Relaxed structures from a DFT study of CCHCHCO adsorbed on Ru(10-11)

They can include metastable forms and reference structures, such as a clean host or a free molecule. Learned potentials proposed many of the starting structures, and made any amorphous part.

A slab (C4H2ORu56), relaxed in rev-vdW-DF2 with the first 28 atoms held:
63
Lattice="9.7555 0 0 -4.8777 9.4871 0 0 0 22.5" pbc="T T F"
Ru 3.493 0 6
Ru 8.371 1.355 6
Ru 3.493 2.711 6
Ru -1.385 4.066 6
Ru 3.493 5.421 6
Ru -1.385 6.777 6
Ru 3.493 8.132 6
Ru 0.866 0 6.343
Ru 5.743 1.355 6.343
Ru 0.866 2.711 6.343
Ru 5.744 4.066 6.343
Ru 0.866 5.421 6.343
Ru 5.744 6.777 6.343
Ru 0.866 8.132 6.343
Ru 7.241 0 8.058
Ru 2.363 1.355 8.058
Ru 7.241 2.711 8.058
Ru 2.363 4.066 8.058
Ru -2.515 5.421 8.058
Ru 2.363 6.777 8.058
Ru -2.515 8.132 8.058
Ru 4.614 0 8.401
Ru -0.264 1.355 8.401
Ru 4.614 2.711 8.401
Ru -0.264 4.066 8.401
Ru 4.614 5.421 8.401
Ru -0.264 6.777 8.401
Ru 4.614 8.132 8.401
Ru 1.211 0.007 10.146
Ru 6.115 1.355 10.13
Ru 1.208 2.724 10.133
Ru 1.211 5.422 10.141
Ru 1.212 8.135 10.146
Ru 6.117 4.07 10.16
Ru 6.117 6.796 10.151
Ru 3.471 4.076 10.448
Ru 8.348 0.002 10.496
Ru 3.471 1.366 10.479
Ru 8.347 2.705 10.473
Ru -1.424 5.432 10.498
Ru 3.479 6.777 10.485
Ru -1.406 8.149 10.491
Ru 0.12 1.383 12.146
Ru 0.146 6.765 12.143
Ru 4.994 8.175 12.142
Ru 0.134 9.473 12.138
Ru 4.986 2.684 12.167
Ru 0.092 4.067 12.15
Ru 5.013 5.461 12.175
Ru 2.332 0.044 12.411
Ru 7.233 1.317 12.435
Ru 2.334 8.12 12.416
Ru 2.329 2.711 12.451
Ru 2.36 5.418 12.48
Ru -2.465 6.847 12.487
Ru 7.249 4.008 12.555
C 3.812 4.012 13.301
C 6.046 5.441 13.952
C 4.739 3.41 14.24
O -3.076 6.467 14.425
C 5.989 4.123 14.518
H 4.443 2.602 14.917
H 6.587 3.869 15.401

A slab (C4H2ORu56), relaxed in rev-vdW-DF2 with the first 28 atoms held:
63
Lattice="9.7555 0 0 -4.8777 9.4871 0 0 0 22.5" pbc="T T F"
Ru 3.493 0 6
Ru 8.371 1.355 6
Ru 3.493 2.711 6
Ru -1.385 4.066 6
Ru 3.493 5.421 6
Ru -1.385 6.777 6
Ru 3.493 8.132 6
Ru 0.866 0 6.343
Ru 5.743 1.355 6.343
Ru 0.866 2.711 6.343
Ru 5.744 4.066 6.343
Ru 0.866 5.421 6.343
Ru 5.744 6.777 6.343
Ru 0.866 8.132 6.343
Ru 7.241 0 8.058
Ru 2.363 1.355 8.058
Ru 7.241 2.711 8.058
Ru 2.363 4.066 8.058
Ru -2.515 5.421 8.058
Ru 2.363 6.777 8.058
Ru -2.515 8.132 8.058
Ru 4.614 0 8.401
Ru -0.264 1.355 8.401
Ru 4.614 2.711 8.401
Ru -0.264 4.066 8.401
Ru 4.614 5.421 8.401
Ru -0.264 6.777 8.401
Ru 4.614 8.132 8.401
Ru 6.101 1.353 10.129
Ru 1.22 2.72 10.144
Ru 6.115 4.062 10.118
Ru 1.214 5.436 10.135
Ru 6.114 6.778 10.131
Ru -3.654 9.486 10.149
Ru 1.233 8.143 10.154
Ru 8.344 0.003 10.498
Ru 3.472 1.372 10.476
Ru 8.35 2.707 10.485
Ru 3.47 4.084 10.477
Ru -1.402 5.42 10.47
Ru 3.478 6.795 10.482
Ru -1.404 8.143 10.473
Ru 5.002 0.005 12.141
Ru 5.031 2.72 12.13
Ru 0.119 4.079 12.129
Ru 0.098 6.782 12.133
Ru 0.166 1.392 12.153
Ru 5.031 5.433 12.205
Ru 4.968 8.175 12.316
Ru 2.386 0.006 12.44
Ru 2.361 2.724 12.411
Ru 7.209 4.102 12.415
Ru 2.353 5.351 12.437
Ru -2.507 6.807 12.428
Ru 7.177 1.417 12.504
Ru 2.327 8.103 12.589
C 3.822 6.612 13.331
C 3.906 9.178 13.789
O 8.776 1.038 13.89
C 3.097 7.046 14.494
C 3.106 8.437 14.723
H 2.541 6.36 15.141
H 2.537 8.933 15.513

A slab (C4H2ORu56), relaxed in rev-vdW-DF2 with the first 28 atoms held:
63
Lattice="9.7555 0 0 -4.8777 9.4871 0 0 0 22.5" pbc="T T F"
Ru 3.493 0 6
Ru 8.371 1.355 6
Ru 3.493 2.711 6
Ru -1.385 4.066 6
Ru 3.493 5.421 6
Ru -1.385 6.777 6
Ru 3.493 8.132 6
Ru 0.866 0 6.343
Ru 5.743 1.355 6.343
Ru 0.866 2.711 6.343
Ru 5.744 4.066 6.343
Ru 0.866 5.421 6.343
Ru 5.744 6.777 6.343
Ru 0.866 8.132 6.343
Ru 7.241 0 8.058
Ru 2.363 1.355 8.058
Ru 7.241 2.711 8.058
Ru 2.363 4.066 8.058
Ru -2.515 5.421 8.058
Ru 2.363 6.777 8.058
Ru -2.515 8.132 8.058
Ru 4.614 0 8.401
Ru -0.264 1.355 8.401
Ru 4.614 2.711 8.401
Ru -0.264 4.066 8.401
Ru 4.614 5.421 8.401
Ru -0.264 6.777 8.401
Ru 4.614 8.132 8.401
Ru 1.212 0.003 10.147
Ru 1.222 2.718 10.138
Ru 6.09 4.077 10.135
Ru 6.108 6.78 10.139
Ru 6.091 1.364 10.15
Ru 1.236 5.422 10.153
Ru 1.229 8.149 10.161
Ru 8.346 0.015 10.491
Ru 3.468 1.356 10.485
Ru 8.344 2.719 10.49
Ru 3.471 4.069 10.485
Ru -1.39 5.429 10.456
Ru 3.461 6.795 10.482
Ru -1.392 8.124 10.492
Ru 4.992 0.036 12.139
Ru 0.128 1.352 12.143
Ru 4.99 2.732 12.149
Ru 5.004 5.425 12.126
Ru 5.006 8.131 12.141
Ru 0.114 4.067 12.191
Ru 0.16 6.766 12.246
Ru 7.203 1.386 12.417
Ru 2.322 2.707 12.424
Ru 2.408 5.372 12.442
Ru -2.55 9.486 12.415
Ru 7.225 4.039 12.454
Ru -2.538 6.808 12.457
Ru 2.396 8.172 12.5
C -1.188 5.412 13.326
C 0.819 6.935 14.168
O 1.835 7.682 14.421
C -0.957 5.484 14.756
C 0.084 6.259 15.2
H -1.595 4.927 15.449
H 0.355 6.38 16.252

A slab (C4H2ORu56), relaxed in rev-vdW-DF2 with the first 28 atoms held:
63
Lattice="9.7555 0 0 -4.8777 9.4871 0 0 0 22.5" pbc="T T F"
Ru 3.493 0 6
Ru 8.371 1.355 6
Ru 3.493 2.711 6
Ru -1.385 4.066 6
Ru 3.493 5.421 6
Ru -1.385 6.777 6
Ru 3.493 8.132 6
Ru 0.866 0 6.343
Ru 5.743 1.355 6.343
Ru 0.866 2.711 6.343
Ru 5.744 4.066 6.343
Ru 0.866 5.421 6.343
Ru 5.744 6.777 6.343
Ru 0.866 8.132 6.343
Ru 7.241 0 8.058
Ru 2.363 1.355 8.058
Ru 7.241 2.711 8.058
Ru 2.363 4.066 8.058
Ru -2.515 5.421 8.058
Ru 2.363 6.777 8.058
Ru -2.515 8.132 8.058
Ru 4.614 0 8.401
Ru -0.264 1.355 8.401
Ru 4.614 2.711 8.401
Ru -0.264 4.066 8.401
Ru 4.614 5.421 8.401
Ru -0.264 6.777 8.401
Ru 4.614 8.132 8.401
Ru 1.238 0.009 10.147
Ru 6.106 1.358 10.118
Ru 6.094 4.06 10.113
Ru 6.102 6.779 10.13
Ru 1.211 8.143 10.131
Ru 1.212 2.705 10.173
Ru 1.208 5.426 10.157
Ru 8.353 0.028 10.482
Ru 3.473 1.37 10.47
Ru 8.341 2.707 10.498
Ru 3.455 4.076 10.476
Ru -1.415 5.421 10.488
Ru 3.462 6.784 10.473
Ru -1.401 8.135 10.476
Ru 5.02 0.021 12.122
Ru 5.012 2.696 12.129
Ru 5.013 5.43 12.126
Ru 0.119 6.798 12.143
Ru 0.131 4.101 12.174
Ru 5.003 8.109 12.158
Ru 0.204 1.357 12.335
Ru 2.417 2.744 12.447
Ru 2.348 5.438 12.417
Ru -2.549 6.796 12.415
Ru -2.453 9.467 12.431
Ru 7.129 4.114 12.487
Ru 2.337 8.071 12.487
Ru 7.292 1.381 12.566
C 3.622 9.322 13.366
C -1.134 2.396 13.793
O -1.126 3.738 13.908
C 9.468 0.232 14.345
C -0.188 1.633 14.555
H -4.552 9.009 14.907
H 0.516 2.098 15.249

A slab (C4H2ORu56), relaxed in rev-vdW-DF2 with the first 28 atoms held:
63
Lattice="9.7555 0 0 -4.8777 9.4871 0 0 0 22.5" pbc="T T F"
Ru 3.493 0 6
Ru 8.371 1.355 6
Ru 3.493 2.711 6
Ru -1.385 4.066 6
Ru 3.493 5.421 6
Ru -1.385 6.777 6
Ru 3.493 8.132 6
Ru 0.866 0 6.343
Ru 5.743 1.355 6.343
Ru 0.866 2.711 6.343
Ru 5.744 4.066 6.343
Ru 0.866 5.421 6.343
Ru 5.744 6.777 6.343
Ru 0.866 8.132 6.343
Ru 7.241 0 8.058
Ru 2.363 1.355 8.058
Ru 7.241 2.711 8.058
Ru 2.363 4.066 8.058
Ru -2.515 5.421 8.058
Ru 2.363 6.777 8.058
Ru -2.515 8.132 8.058
Ru 4.614 0 8.401
Ru -0.264 1.355 8.401
Ru 4.614 2.711 8.401
Ru -0.264 4.066 8.401
Ru 4.614 5.421 8.401
Ru -0.264 6.777 8.401
Ru 4.614 8.132 8.401
Ru 1.213 0.008 10.146
Ru 6.103 1.363 10.136
Ru 1.212 2.725 10.136
Ru 1.234 5.422 10.137
Ru 6.115 6.798 10.146
Ru 6.118 4.065 10.172
Ru 1.213 8.132 10.152
Ru 8.345 -0.001 10.487
Ru 3.469 1.353 10.484
Ru 8.349 2.706 10.48
Ru 3.495 4.068 10.457
Ru -1.405 5.432 10.474
Ru 3.487 6.769 10.488
Ru -1.406 8.148 10.488
Ru 0.115 1.379 12.145
Ru 0.135 4.062 12.118
Ru 0.142 6.776 12.134
Ru 4.999 8.162 12.141
Ru 0.135 9.479 12.141
Ru 4.981 2.687 12.181
Ru 5.034 5.408 12.215
Ru 2.329 0.019 12.413
Ru 7.199 1.358 12.419
Ru 2.346 2.689 12.446
Ru 2.342 8.132 12.419
Ru 7.298 4.029 12.533
Ru 2.355 5.454 12.465
Ru -2.509 6.862 12.482
C 3.681 4.058 13.318
C 6.041 5.053 13.983
O -2.522 5.627 14.169
C 4.091 3.914 14.7
C 5.319 4.42 15.052
H 3.455 3.393 15.423
H 5.738 4.369 16.06
